Relaxed structures from a DFT study of an O vacancy near the interface of amorphous Hf0.5Zr0.5O2 on amorphous SiO2

They can include metastable forms and reference structures, such as a clean host or a free molecule. Learned potentials proposed many of the starting structures, and made any amorphous part.

A periodic cell (Hf40O299Si70Zr40, charge +1, net moment 1 μB), relaxed in HSE06:
449
Lattice="11 11 0 -11 11 0 0 0 24.4819" pbc="T T T"
Hf -2.99 7.392 0.098
O -3.951 14.704 0.089
O 6.959 14.71 0.069
Zr -7.646 10.838 0.22
Si -2.972 13.409 0.199
Si 7.91 13.386 0.19
Hf -2.999 18.363 0.172
Zr 3.249 10.773 0.272
O 1.184 3.315 0.524
O 0.744 8.685 0.454
O 1.187 14.321 0.593
O 0.757 19.879 0.6
Hf 4.289 7.615 0.921
Hf -6.693 7.651 0.933
O -3.906 12.288 0.961
O 6.956 12.274 0.958
O -1.765 2.812 1.058
Zr -0.415 4.654 1.127
O -1.668 13.839 1.101
O -4.767 8.055 1.2
Hf -0.221 10.286 1.25
Zr -0.386 15.708 1.195
O 6.199 8 1.267
O 1.543 11.283 1.315
O -9.286 11.364 1.281
O -2.322 5.888 1.443
O -1.968 8.766 1.367
Zr -3.709 10.147 1.474
Zr 7.234 10.072 1.54
O -2.306 16.809 1.462
O -2.072 19.678 1.497
Hf -0.13 21.564 1.467
O -6.907 11.97 1.837
O 3.354 9.269 1.935
O -7.488 9.367 1.909
O 3.943 11.875 1.903
O 8.97 11.149 2.036
O -1.884 11.181 2.024
Zr -8.642 13.223 2.001
Zr 2.225 13.16 2.098
O 0.615 5.904 2.284
O 0.602 17 2.368
O 3.42 6.715 2.504
O -6.796 14.434 2.531
O 4.19 14.359 2.497
O 3.385 17.764 2.495
Hf 5.642 12.939 2.703
Hf -5.306 13.017 2.77
O 0.091 1.377 2.889
O 0.218 9.103 2.945
O 5.804 10.803 2.976
O -5.098 10.876 2.977
O 0.263 12.697 3.046
O -3.574 14.044 3.028
O 7.329 14.032 2.961
O 0.195 20.199 3.032
Hf -1.807 1.922 3.107
Hf -3.183 5.013 3.105
Hf -1.703 12.95 3.115
O -1.248 4.158 3.18
Hf -3.087 16.027 3.201
Hf 1.657 7.641 3.28
O -3.44 9.18 3.288
O -1.159 15.196 3.262
Hf 1.646 18.729 3.31
O 1.492 3.491 3.351
Zr -1.657 8.29 3.4
O 7.52 9.208 3.422
O 1.729 14.669 3.435
O -5.104 5.533 3.546
Zr -7.212 10.548 3.521
Zr -1.669 19.37 3.503
Zr 3.696 10.472 3.556
Zr 3.911 16.054 3.636
Zr 4.023 5.124 3.739
O -5.004 16.531 3.657
O -8.455 12.077 3.784
O 2.579 12.074 3.98
Zr 0.36 4.992 4.308
O -2.705 6.667 4.259
O -2.645 17.705 4.29
O -0.073 7.133 4.431
O -2.757 11.648 4.401
Zr 0.38 16.103 4.393
O -8.181 8.84 4.501
O 8.188 11.657 4.466
O -0.029 18.236 4.549
O 2.177 5.988 4.637
O 2.727 8.766 4.569
O 5.392 12.678 4.673
O -5.705 12.752 4.683
O 2.204 17.082 4.676
Hf 1.121 1.993 4.896
Zr -4.258 10.146 4.868
Zr 6.675 10.183 4.957
Hf 1.152 13.097 5.007
O -1.025 2.392 5.152
O -0.987 13.425 5.238
O 3.769 3.858 5.303
O -3.495 4.439 5.325
O -1.739 9.064 5.326
O -6.251 10.222 5.262
O 4.665 10.177 5.278
O 3.91 14.933 5.355
O -4.789 8.222 5.489
O 6.158 8.222 5.536
O -3.359 15.475 5.462
O -1.739 20.154 5.462
Zr -4.453 6.269 5.642
O 4.513 6.285 5.619
O -10.724 11.205 5.562
O 0.298 11.266 5.631
O 4.503 17.346 5.6
Zr -4.405 17.284 5.724
O 1.2 3.837 5.843
O -0.891 5.299 5.914
O 1.29 14.959 5.857
Zr 9.29 11.379 6.135
Zr -1.764 11.473 6.134
O -0.818 16.387 6.078
Zr -1.144 7.315 6.239
Hf -6.811 8.402 6.154
Hf 4.144 8.353 6.198
Hf 4.488 13.235 6.348
Zr -2.075 3.688 6.425
O -8.572 12.365 6.413
Hf -6.643 13.237 6.426
Zr -1.03 18.449 6.388
Zr -1.931 14.726 6.592
Hf 2.804 16.232 6.614
Hf 2.694 5.094 6.652
O -3.676 10.741 6.738
O 2.463 12.671 6.661
O 7.43 10.65 6.836
O -2.906 6.724 7.08
Zr 0.919 10.168 7.125
O -2.881 17.834 7.111
O 0.472 8.13 7.159
Zr -9.672 10.745 7.213
O 8.451 12.885 7.232
O -2.554 12.914 7.251
O 0.446 19.437 7.275
O -8.169 9.513 7.356
O 2.82 9.651 7.408
O 5.969 13.947 7.545
O 3.242 6.959 7.576
O 4.936 11.602 7.596
O -5.009 13.864 7.632
O 3.326 18.009 7.597
O -6.213 11.677 7.738
O -1.071 10.404 7.788
O 3.594 3.749 7.875
O -5.863 8.838 7.936
O 1.22 16.769 7.915
O 1.177 5.581 8.018
O 5.125 8.789 7.957
O 10.377 10.977 7.993
O 3.445 14.755 7.987
O 0.173 14.123 8.127
O -5.084 16.806 8.134
O -5.099 5.774 8.151
O -1.88 4.358 8.301
Zr -4.197 11.987 8.291
Zr 6.827 12.05 8.277
O -2.077 15.32 8.542
Zr 1.91 13.255 8.579
O 0.752 2.903 8.673
O 1.071 11.405 8.687
Hf 1.708 18.668 8.703
Hf 1.682 7.503 8.777
Hf -3.086 5.989 9.007
Hf -6.992 10.337 9.04
Hf 4.071 10.351 9.003
Hf -3.144 17.078 8.998
O -8.91 11.318 9.05
Hf -5.802 15 9.194
Hf 5.154 15.078 9.232
Zr -0.03 15.771 9.242
Hf -6.012 7.398 9.317
O -1.148 17.615 9.267
Zr -0.067 4.57 9.357
O -1.134 6.524 9.429
Hf 4.957 7.385 9.376
O 3.431 12.323 9.642
O 3.24 8.502 9.725
O 0.472 8.947 9.75
O -4.837 10.476 9.653
O 6.108 10.488 9.715
O -2.511 12.137 9.692
O -3.967 7.605 9.79
O -7.753 8.511 9.752
Zr -0.75 10.786 9.778
O 8.401 12.145 9.845
O 6.971 7.639 9.87
Zr 10.226 10.834 9.932
O 0.472 20.127 9.874
Zr 1.912 2.107 10.034
O 5.933 13.225 9.956
O 3.984 16.793 10.029
O 4.049 5.715 10.104
O -4.007 4.532 10.165
O -4.966 13.25 10.169
O -4.025 15.608 10.201
O 1.528 14.681 10.358
O 1.185 17.374 10.426
O 1.278 6.348 10.47
Hf -2.843 13.947 10.579
O 9.076 9.312 10.664
O -7.292 14.376 10.699
O -1.815 9.307 10.826
O 0.205 1.272 10.949
O -1.44 3.704 10.852
Hf 7.763 13.756 10.896
O -1.043 14.82 10.929
Zr -0.519 7.631 11.044
Zr -3.853 9.36 11.012
O 0.004 12.086 11.001
Zr -0.512 18.689 10.96
O 1.126 3.834 11.064
Zr 7.084 9.369 11.075
O 4.095 14.665 11.099
O -5.793 8.357 11.299
O -6.965 10.645 11.33
Hf 2.681 5.174 11.445
O 5.15 8.336 11.363
O 3.982 10.64 11.378
Hf 4.349 12.718 11.418
Hf 2.71 16.168 11.476
Hf -6.431 12.64 11.551
O -2.065 6.595 11.927
Hf 0.39 13.756 11.919
O -2.021 17.715 11.961
Si -6.743 9.294 12.232
O -3.709 10.904 12.218
Si 4.218 9.319 12.268
O -8.356 12.816 12.31
Hf -0.314 2.797 12.371
O 7.645 10.76 12.403
O -2.891 13.382 12.444
O 2.554 12.918 12.467
O 6.231 12.934 12.473
O 0.454 18.761 12.637
O 0.462 7.315 12.748
O 8.686 13.153 12.702
O -3.733 8.156 13.033
O -8.003 8.643 13.008
O 2.948 8.697 13.041
O 1.08 15.455 13.042
O 3.447 5.862 13.12
O 7.256 8.207 13.094
Si -3.785 12.221 13.141
O -5.322 12.763 13.126
O 3.537 16.902 13.125
Si 7.473 12.127 13.19
Si -2.631 6.973 13.362
Si -2.565 18.104 13.406
O -5.764 9.698 13.491
O 5.262 9.797 13.462
O 0.579 4.134 13.567
O 0.404 1.47 13.673
O 1.728 10.782 13.836
Si -9.009 12.363 13.754
O 0.377 12.984 13.756
Si 1.851 12.371 13.857
O -8.569 10.86 14.021
O -3.306 5.748 14.179
Si -4.805 8.62 14.208
Si 6.179 8.712 14.243
Si 0.122 18.647 14.196
Si 0.051 7.397 14.298
O -1.543 7.715 14.308
Si 2.213 9.356 14.347
O -1.292 15.254 14.315
O -3.231 16.931 14.285
O -1.479 18.87 14.341
Si -8.557 9.322 14.398
Si 4.324 6.077 14.462
O -5.583 7.252 14.514
O 5.3 7.392 14.506
Si 0.301 15.648 14.495
Si 4.324 17.031 14.52
O -3.336 11.862 14.643
O -5.846 15.696 14.625
O 7.446 11.947 14.777
O 4.943 15.55 14.814
O 0.488 17.218 14.822
O 0.951 8.564 14.933
O -8.305 13.242 14.919
O 1.005 19.796 14.892
O -1.551 4.051 14.983
Si 0.029 4.501 15.033
O 2.781 12.853 15.063
O 0.264 6.083 15.198
Si -2.531 15.804 15.222
O -3.898 9.331 15.336
O 7.069 9.416 15.4
Si -2.843 4.883 15.483
O 3.275 9.493 15.542
O -7.574 9.133 15.665
O 3.478 6.261 15.845
Si -3.292 10.78 15.822
O -3.717 14.822 15.762
O 0.752 14.898 15.848
Si 7.734 10.836 15.92
O 3.515 17.365 15.901
Si -5.334 14.925 15.959
O 7.024 14.897 16.081
O -6.014 13.472 16.154
Si 5.407 14.865 16.219
O 0.605 3.8 16.342
Si -7.543 12.983 16.326
O -1.788 10.804 16.426
O 9.301 10.875 16.354
O 4.846 13.362 16.461
O -1.809 16.428 16.52
O -2.372 5.904 16.636
Si 3.3 12.881 16.588
O -7.662 11.455 16.776
O 0.22 12.477 16.877
O 0.453 1.249 17.116
Si -7.579 9.898 17.087
Si 3.361 9.909 17.095
O -4.231 11.188 17.063
Si 0.826 13.974 17.165
O -5.884 15.778 17.242
Si 4.187 6.113 17.306
O 6.994 11.251 17.279
O 2.993 11.46 17.27
Si 4.22 17.24 17.366
Si 1.026 2.745 17.475
O 2.641 2.774 17.489
O 4.884 9.844 17.507
O 2.411 13.899 17.468
O 4.784 15.716 17.455
O -5.42 7.106 17.558
Si 10.068 11.562 17.626
Si -1.001 11.653 17.561
O 5.211 7.311 17.656
O -6.208 9.642 17.85
O 2.493 8.909 17.997
O -8.669 9.261 18.097
Si -2.109 16.7 18.076
Si -2.079 5.815 18.217
Si -4.805 10.272 18.248
O -3.451 17.523 18.178
Si 6.163 10.325 18.289
O -1.892 12.78 18.343
O -1.76 1.761 18.359
O 3.06 6.303 18.454
O 0.066 14.505 18.5
O 3.168 17.733 18.481
O -0.746 6.637 18.578
O -3.907 8.969 18.612
O -1.987 4.29 18.68
Si 6.41 7.46 18.727
O 6.952 8.979 18.708
O -0.54 10.621 18.717
O -0.909 17.551 18.705
Si -4.504 7.472 18.84
O 10.307 10.469 18.794
O 0.389 3.156 18.91
O -2.377 15.318 18.854
O -3.292 6.459 19.019
Si 2.667 7.752 19.118
Si -1.376 14.1 19.145
Si -1.2 3.016 19.229
Si 2.534 19.063 19.182
O -4.972 11.213 19.529
O 5.845 11.172 19.611
O 1.119 18.692 19.78
O 1.288 7.58 19.869
Si -0.267 7.26 19.985
Si -0.383 18.249 20.049
O 5.99 7.021 20.232
O -5.298 7.296 20.224
O 3.751 8.282 20.214
Si -1.052 10.238 20.207
Si 9.792 10.176 20.305
O -7.54 8.537 20.441
O -1.029 8.639 20.352
O 8.302 10.74 20.549
O -2.545 10.759 20.51
O -1.22 19.573 20.47
Si -3.964 11.479 20.744
O -1.446 2.845 20.823
Si 6.889 11.471 20.798
O -1.366 13.889 20.764
O -3.804 13.063 20.912
O 7.079 13.059 20.89
O -0.529 6.182 21.173
Si 4.778 7.5 21.199
Si -6.448 7.67 21.273
O -0.06 10.969 21.255
O -0.473 17.187 21.271
O 10.767 10.912 21.373
Si -2.779 2.82 21.737
Si -2.671 13.857 21.738
O 3.951 6.261 21.812
O 3.805 17.355 21.845
O -3.298 4.3 22.091
O -4.676 10.918 22.066
O -3.246 15.316 22.106
O 6.23 10.953 22.166
O 5.395 8.469 22.357
O -5.703 8.525 22.454
O 0.986 1.912 22.673
Si -0.351 6.603 22.732
O 1.026 7.523 22.657
Si 0.431 11.369 22.725
O 0.989 12.903 22.735
Si 0.384 0.392 22.783
O -5.826 15.212 22.837
O 5.127 15.295 22.77
Si -0.331 17.644 22.82
O 1 18.613 22.789
O 2.565 4.159 22.858
O 2.551 15.153 22.926
Si 3.863 5.153 22.999
O 1.717 10.303 23.048
Si 3.808 16.209 23.004
Si -4.881 9.751 23.123
O -9.307 10.354 23.065
O -1.593 7.469 23.224
Si 6.079 9.709 23.152
O 8.401 13.027 23.155
O -2.446 13.087 23.165
Si -4.378 4.65 23.252
Si -4.331 15.629 23.278
O -1.609 18.459 23.299
Si 1.945 2.854 23.59
Si 1.583 8.684 23.589
O -4.239 6.178 23.655
Si 1.944 13.844 23.663
O -4.252 17.16 23.686
Si 1.549 19.79 23.711
O -0.237 5.375 23.791
O 7.451 9.336 23.929
O -3.5 9.361 23.872
O -0.586 11.038 23.9
O -0.175 16.416 23.869
O 3.154 8.626 23.975
O -7.857 8.7 24.03
O 10.459 11.174 24.059
O -7.9 12.894 24.216
O 3.054 12.832 24.286
O 3.893 5.945 24.399
O 5.194 10.216 24.431
O -5.69 10.354 24.404
O 3.895 16.979 24.414

A periodic cell (Hf40O299Si70Zr40), relaxed in HSE06:
449
Lattice="11 11 0 -11 11 0 0 0 24.4819" pbc="T T T"
Hf -2.977 7.36 0.115
O -3.955 14.703 0.07
O 7.037 14.692 0.087
Zr -7.629 10.795 0.23
Si -2.976 13.41 0.2
Si 7.981 13.364 0.198
Hf -2.98 18.369 0.194
Zr 3.25 10.765 0.276
O 0.751 8.666 0.435
O 1.213 3.289 0.558
O 1.185 14.303 0.577
O 0.807 19.819 0.614
Hf -6.673 7.602 0.93
Hf 4.309 7.621 0.916
O 7.012 12.252 0.941
O -3.926 12.292 0.954
O -1.706 2.791 1.085
Zr -0.393 4.638 1.145
O -1.675 13.835 1.105
O -4.75 8.017 1.196
Hf -0.226 10.258 1.228
Zr -0.396 15.689 1.187
O 6.219 8.003 1.268
O -9.278 11.293 1.325
O 1.533 11.269 1.31
O -1.954 8.74 1.368
O -2.301 5.851 1.456
Zr -3.697 10.122 1.471
Zr 7.266 10.092 1.544
O -2.304 16.842 1.527
O -2.015 19.71 1.484
Hf -0.127 21.495 1.46
O -7.448 9.331 1.884
O 3.37 9.267 1.921
O -6.941 11.943 1.872
O 3.943 11.87 1.915
O -1.887 11.175 1.99
O 9.011 11.15 2.049
Zr 2.22 13.144 2.11
Zr -8.706 13.151 2.067
O 0.625 5.885 2.307
O 0.625 16.947 2.344
O 3.431 6.714 2.491
O 4.203 14.342 2.508
O -6.793 14.416 2.542
O 3.405 17.721 2.492
Hf 5.656 12.93 2.737
Hf -5.292 12.993 2.713
O 0.154 1.378 2.901
O 0.218 9.077 2.934
O -5.085 10.854 2.94
O 5.824 10.806 2.973
O -3.571 14.047 3.02
O 7.367 13.992 2.97
O 0.214 20.169 3.045
Hf -1.755 1.908 3.136
Hf -3.156 4.97 3.127
O 0.258 12.677 3.063
Hf -1.704 12.931 3.125
O -1.22 4.135 3.213
Hf 1.659 7.626 3.281
O -3.429 9.15 3.274
O -1.153 15.171 3.269
Hf -3.077 16.018 3.272
Hf 1.65 18.673 3.296
O 1.507 3.47 3.414
Zr -1.648 8.265 3.413
O 7.539 9.187 3.411
O 1.748 14.648 3.437
Zr -7.22 10.505 3.516
Zr -1.653 19.347 3.497
O -5.08 5.48 3.571
Zr 3.693 10.463 3.552
Zr 4.04 5.114 3.699
Zr 3.91 16.018 3.665
O -4.999 16.547 3.675
O -8.416 12.065 3.917
O 2.559 12.044 3.981
O -2.684 6.629 4.261
Zr 0.351 4.99 4.351
O -2.736 11.611 4.382
Zr 0.399 16.051 4.392
O -2.614 17.706 4.378
O -0.073 7.113 4.461
O -8.185 8.803 4.464
O 2.732 8.765 4.542
O 8.206 11.637 4.451
O -0.035 18.174 4.514
O 2.19 5.983 4.617
O -5.618 12.732 4.64
O 5.383 12.694 4.695
O 2.208 17.047 4.672
Zr -4.249 10.121 4.86
Zr 6.681 10.164 4.949
Hf 1.158 2.018 5.003
Hf 1.138 13.034 5.044
O -0.985 2.373 5.199
O -6.236 10.189 5.214
O 3.88 3.92 5.347
O -1.753 9.042 5.325
O 4.676 10.183 5.261
O -0.997 13.391 5.253
O -3.433 4.401 5.371
O 3.911 14.909 5.379
O -1.683 20.133 5.444
O -4.783 8.189 5.464
O 6.164 8.211 5.543
O -3.355 15.472 5.475
Zr -4.456 6.236 5.614
O 4.481 6.329 5.616
O 4.511 17.306 5.619
O -10.664 11.203 5.653
O 0.297 11.225 5.715
Zr -4.45 17.27 5.78
O 1.26 3.905 5.851
O 1.29 14.919 5.862
O -0.862 5.289 6.028
Zr 9.268 11.39 6.15
O -0.807 16.345 6.093
Hf -6.806 8.379 6.156
Hf 4.127 8.392 6.203
Zr -1.79 11.444 6.153
Zr -1.168 7.305 6.28
Hf -6.514 13.242 6.345
Zr -1.113 18.353 6.336
Hf 4.483 13.226 6.406
Zr -2.042 3.663 6.54
Hf 2.748 5.19 6.601
O -8.537 12.659 6.593
Zr -1.94 14.68 6.63
Hf 2.797 16.189 6.65
O -3.709 10.733 6.72
O 2.466 12.674 6.672
O 7.405 10.638 6.81
O -2.962 6.707 7.071
O -2.91 17.81 7.134
O 0.472 8.051 7.173
O -8.09 9.639 7.18
Zr 0.857 10.101 7.237
Zr -9.93 10.244 7.208
O -2.621 12.895 7.239
O 8.398 12.858 7.224
O 0.493 19.219 7.252
O 2.803 9.725 7.384
O 3.164 7.026 7.514
O 3.204 18.024 7.54
O -6.209 11.645 7.629
O 4.928 11.568 7.588
O -5.078 13.901 7.643
O 5.946 13.905 7.667
O -1.162 10.352 7.788
O 3.457 3.72 7.939
O -5.892 8.791 7.937
O 10.164 10.692 7.938
O 1.248 5.516 8.049
O 5.089 8.76 7.96
O 3.457 14.72 8.007
O 1.251 16.567 8.037
O 0.067 14.063 8.103
O -5.143 16.8 8.116
O -5.189 5.759 8.222
O 0.183 2.903 8.26
Zr -4.267 12.007 8.321
Zr 6.787 11.996 8.321
O -2.123 4.264 8.464
Zr 2.052 2.27 8.6
Zr 1.865 13.249 8.578
O -2.171 15.271 8.565
O 0.95 11.445 8.723
O -9.119 11.264 8.81
Hf 1.646 18.445 8.845
Hf 1.665 7.42 8.856
Hf -3.199 6.025 9.004
Hf 4.032 10.335 9.011
Hf -7.11 10.396 8.97
Hf -3.214 17.05 9.029
Zr -0.12 4.594 9.279
O -1.203 6.489 9.315
Hf -6.101 7.404 9.343
Hf -5.907 14.97 9.335
Hf 5.135 15.032 9.331
Zr -0.14 15.653 9.304
O -1.195 17.527 9.309
Hf 4.899 7.356 9.38
O 0.431 8.934 9.639
O 3.373 12.276 9.582
O -7.861 8.527 9.659
O 3.187 8.495 9.704
O -4.944 10.501 9.663
O 6.06 10.451 9.692
O -2.553 12.139 9.694
O -4.065 7.606 9.842
Zr -0.877 10.816 9.785
O 8.418 12.08 9.775
O 0.378 19.942 9.797
O 6.915 7.615 9.875
Zr 10.078 10.71 9.922
O 3.813 5.763 9.982
O 3.821 16.81 10.04
O -4.957 13.236 10.133
O 5.981 13.213 10.135
O -4.05 4.597 10.247
O -4.118 15.639 10.24
O 1.483 3.626 10.425
O 1.431 14.569 10.385
O 1.108 6.304 10.549
O 1.088 17.256 10.525
Hf -2.982 13.935 10.621
O -1.936 9.279 10.678
Hf 7.982 13.873 10.698
O 9.012 9.221 10.821
O -1.141 3.649 10.942
O 0.058 0.949 10.974
Zr -0.597 7.675 10.96
Zr -3.958 9.393 11.016
O -1.118 14.736 10.965
Zr -0.595 18.603 11.025
Zr 6.994 9.35 11.118
O -0.122 11.958 11.145
O 4.018 14.643 11.105
O -6.914 14.707 11.224
O -5.925 8.386 11.283
O -7.185 10.653 11.262
O 5.075 8.29 11.365
O 3.876 10.568 11.354
Hf 2.632 5.103 11.546
Hf -6.774 12.726 11.475
Hf 4.196 12.662 11.476
Hf 2.629 16.094 11.508
Hf 0.343 2.647 11.919
O -2.039 6.644 11.981
Hf 0.296 13.654 11.987
O -2.087 17.577 11.973
Si -6.864 9.36 12.195
O -3.565 10.859 12.247
Si 4.152 9.278 12.283
O 7.373 10.877 12.283
O -8.598 12.886 12.425
O 2.386 12.902 12.451
O -3.046 13.415 12.48
O 7.85 13.419 12.56
O 0.345 7.895 12.653
O 0.4 18.648 12.697
O -5.473 12.543 12.924
O -3.779 8.197 13.031
O -8.106 8.742 13.024
O 5.434 12.533 12.987
O 1.012 4.348 13.058
O 7.246 8.165 13.086
O 2.917 8.681 13.127
Si -3.911 12.183 13.094
O 0.952 15.353 13.138
O 3.461 16.927 13.1
O 3.454 5.912 13.166
Si 6.995 12.171 13.162
Si -2.63 7.072 13.395
O -5.809 9.766 13.398
Si -2.638 17.992 13.407
O 5.222 9.703 13.464
O 0.292 1.885 13.768
Si -9.181 12.417 13.896
Si 1.839 12.414 13.935
O 0.315 12.891 13.852
O -9.101 10.848 14.056
O 1.956 10.841 14.069
Si 0.033 7.621 14.201
Si 6.154 8.639 14.241
Si -4.867 8.708 14.175
O -3.334 16.809 14.245
O -1.374 4.178 14.336
O -3.301 5.887 14.255
Si 0.056 18.515 14.255
O -1.568 7.826 14.368
Si -8.729 9.348 14.408
O -1.551 18.732 14.362
Si 0.218 4.579 14.497
Si 4.306 6.032 14.52
O 5.348 7.293 14.524
O -5.682 7.365 14.498
Si 2.284 9.345 14.478
O -1.392 15.155 14.547
Si 4.304 17.081 14.459
O -3.5 11.942 14.642
Si 0.213 15.533 14.612
O 0.399 6.157 14.733
O 7.411 11.905 14.7
O 5.07 15.664 14.679
O -5.975 15.592 14.759
O 0.403 17.104 14.92
O 0.945 8.652 15.031
O -8.269 13.14 14.991
O 2.786 13.099 15.026
O 0.951 19.633 14.982
Si -2.602 4.785 15.22
O -3.977 9.427 15.32
Si -2.672 15.791 15.326
O 7.022 9.367 15.39
O -7.64 9.321 15.598
O 3.353 9.316 15.687
O -3.783 3.837 15.821
Si -3.294 10.858 15.796
O 3.451 17.305 15.837
O 0.671 3.882 15.881
O 3.518 6.317 15.925
Si 7.595 10.835 15.871
O -3.831 14.802 15.913
O 0.713 14.818 15.972
Si 5.606 14.951 16.034
Si -5.452 14.861 16.114
O -1.74 10.881 16.299
O 4.971 13.491 16.323
O 9.121 10.882 16.431
O -6.124 13.402 16.379
O -1.868 5.447 16.495
Si -7.684 12.974 16.484
Si 3.45 12.987 16.488
O -2.091 16.643 16.571
O 0.207 1.461 16.929
O -8.019 11.492 17.002
O 0.377 12.362 16.973
Si -7.652 9.936 17.09
O 6.694 11.241 17.143
O -4.074 11.277 17.137
O 3.281 11.508 17.078
Si 0.823 2.959 17.193
Si 3.376 9.919 17.182
Si 4.303 6.2 17.345
Si 0.947 13.879 17.255
O 5.065 15.849 17.29
Si 4.154 17.199 17.298
O -5.999 15.73 17.385
O 2.421 2.907 17.463
O 5.584 7.179 17.505
Si -0.95 11.598 17.53
O 2.549 13.886 17.489
O -5.795 7.388 17.613
Si 9.942 11.679 17.586
O -6.2 9.923 17.696
O 4.766 9.624 17.892
Si -2.13 5.732 18.053
O -8.581 9.038 18.052
O 2.322 9.147 18.131
O -3.471 6.551 18.197
Si -4.809 10.396 18.248
Si -2.034 16.732 18.172
Si 6.141 10.301 18.311
O -1.788 12.745 18.342
O 9.067 12.832 18.343
O 3.032 17.426 18.444
O 0.082 3.494 18.541
O 3.264 6.62 18.504
O -0.907 6.588 18.626
O 7.09 9.029 18.625
O 0.239 14.369 18.63
O -0.694 17.491 18.644
Si -4.603 7.527 18.694
O -4.025 9.037 18.651
O -0.616 10.495 18.67
Si 6.524 7.516 18.774
O 10.371 10.655 18.768
O -2.203 15.264 18.796
O -3.236 17.548 18.796
O -2.354 4.365 18.874
Si 2.619 18.85 19.141
Si -1.381 3.125 19.159
Si 2.592 7.937 19.189
Si -1.256 14.037 19.171
O 5.943 11.182 19.63
O -5.001 11.298 19.553
O 1.197 7.495 19.782
O 1.249 18.641 19.908
Si -0.349 7.209 19.993
Si -0.288 18.239 20.015
O -5.05 7.099 20.195
O 5.79 7.26 20.185
Si -1.086 10.195 20.192
O -7.301 8.336 20.262
Si 9.883 10.216 20.253
O -1.106 19.606 20.313
O 3.513 8.458 20.433
O -1.085 8.598 20.392
O -2.563 10.76 20.5
O 8.391 10.735 20.575
O -1.385 2.869 20.771
Si -3.968 11.501 20.757
Si 6.98 11.467 20.818
O -1.327 13.851 20.791
O -3.786 13.08 20.935
O 7.16 13.055 20.921
O -0.55 6.141 21.2
Si -6.252 7.526 21.197
Si 4.641 7.621 21.247
O -0.067 10.939 21.216
O -0.509 17.216 21.257
O 10.86 10.891 21.361
Si -2.689 2.829 21.742
O 3.912 6.301 21.826
Si -2.636 13.855 21.751
O 3.951 17.257 21.807
O -3.236 4.297 22.108
O -4.661 10.917 22.078
O -3.193 15.324 22.11
O 6.299 10.949 22.176
O -5.604 8.473 22.364
O 5.36 8.497 22.424
O 1.038 7.503 22.64
O 1.016 1.892 22.703
Si -0.333 6.578 22.747
Si 0.432 11.34 22.691
O 0.998 12.874 22.718
Si -10.569 11.364 22.789
O 5.18 15.206 22.816
O -5.793 15.254 22.783
Si -0.351 17.648 22.812
O 1.011 18.576 22.794
O 2.604 4.137 22.893
O 2.584 15.114 22.908
Si 3.882 5.167 22.993
O 1.72 10.282 23.021
Si 3.867 16.142 22.997
Si -4.851 9.711 23.096
O -9.265 10.32 23.091
Si 6.093 9.73 23.179
O 8.512 13.043 23.162
O -2.43 13.079 23.177
Si -4.328 4.612 23.268
O -1.572 7.438 23.25
Si -4.301 15.643 23.259
O -1.601 18.499 23.303
Si 1.982 2.83 23.625
Si 1.593 8.67 23.571
O -4.227 6.148 23.659
Si 1.949 13.817 23.653
O -4.205 17.168 23.684
Si 1.586 19.739 23.714
O -0.197 5.354 23.809
O -3.481 9.331 23.869
O -0.581 11.003 23.87
O -0.229 16.406 23.856
O -7.817 8.643 24.007
O 3.159 8.619 23.972
O 7.463 9.344 23.954
O 10.492 11.12 24.05
O -7.885 12.842 24.236
O 3.056 12.81 24.283
O 3.937 5.94 24.404
O -5.688 10.3 24.369
O 5.205 10.253 24.445
O 3.917 16.938 24.392
